Relaxed structures: AgIn with Au on 2 of 10 Ag sites

The cell and atoms relaxed within their starting symmetry. The learned potential PET-MAD chose the sites of any additives.

The crystal (Ag4AuIn5), relaxed in r2SCAN:
{"group": "C2/m", "cell": {"a": 13.256, "b": 4.728, "c": 6.778, "beta": 94.49}, "sites": [["Ag", "4i", 0.1185, 0, 0.5207], ["Ag", "4i", 0.1998, 0.5, 0.7357], ["Au", "2b", 0, 0.5, 0], ["In", "2d", 0, 0.5, 0.5], ["In", "4i", 0.1163, 0, 0.9625], ["In", "4i", 0.1792, 0.5, 0.2631]]}
